Relaxed surfaces of C12Hf16S8Ag (P-3m1)

Miller indices refer to the conventional cell with roughly a = 6.7 Å, c = 14.7 Å. A slab's termination, or an adsorbate's site, needn't be the most stable one. Unless it was free, the lattice is the bulk crystal's, which may come from another functional.

A (0001) slab with F added as an adsorbate (Ag2C24FHf32S16), relaxed in r2SCAN with the first 41 atoms held:
75
Lattice="6.7172 0 0 0 11.6345 0 0 0 29.6974" pbc="T T F"
Ag 0 11.632 6.451
S 1.718 0.991 8.031
S 4.999 0.991 8.031
S 0 3.875 8.047
S 1.682 6.785 8.047
S 5.036 6.785 8.047
S 0 9.648 8.026
S 3.359 9.698 8.046
S 3.359 3.881 8.051
Hf 1.679 2.93 9.643
Hf 5.038 2.93 9.643
Hf 0 5.821 9.627
Hf 3.359 5.818 9.629
Hf 1.692 8.713 9.641
Hf 5.025 8.713 9.641
Hf 0 0.001 9.67
Hf 3.359 11.617 9.657
C 0 1.93 10.92
C 3.359 1.934 10.919
C 1.678 4.846 10.927
C 5.039 4.846 10.927
C 0 7.76 10.92
C 3.359 7.758 10.923
C 1.673 10.668 10.917
C 5.044 10.668 10.917
Hf 1.681 0.972 12.285
Hf 5.036 0.972 12.285
Hf 0 3.881 12.283
Hf 3.359 3.882 12.285
Hf 1.68 6.785 12.282
Hf 5.037 6.785 12.282
Hf 0 9.691 12.282
Hf 3.359 9.693 12.291
C 0 0 13.602
C 1.679 2.909 13.599
C 5.038 2.909 13.599
C 0 5.819 13.599
C 3.359 5.817 13.595
C 1.679 8.726 13.599
C 5.038 8.726 13.599
C 3.359 11.632 13.598
Hf 0.001 1.938 14.918
Hf 3.36 1.94 14.919
Hf 1.678 4.848 14.922
Hf 5.04 4.846 14.916
Hf 0 7.759 14.913
Hf 3.358 7.76 14.92
Hf 1.68 10.667 14.921
Hf 5.038 10.667 14.923
C 1.681 0.972 16.27
C 5.037 0.969 16.267
C 0.005 3.883 16.272
C 3.357 3.88 16.268
C 1.68 6.781 16.269
C 5.033 6.783 16.275
C 3.358 9.694 16.27
C 6.715 9.693 16.269
Hf 3.363 5.82 17.546
Hf -0.001 0.001 17.578
Hf 1.683 2.889 17.56
Hf 5.039 2.898 17.565
Hf 6.712 5.838 17.556
Hf 1.669 8.734 17.57
Hf 5.045 8.734 17.572
Hf 3.359 11.632 17.578
S 0.002 1.938 19.145
S 3.359 1.941 19.148
S 5.052 4.832 19.148
S 1.678 10.663 19.148
S 1.646 4.83 19.177
S 0 7.754 19.151
S 3.351 7.772 19.153
S 5.038 10.662 19.151
Ag 3.157 5.681 20.846
F 4.141 6.176 22.472
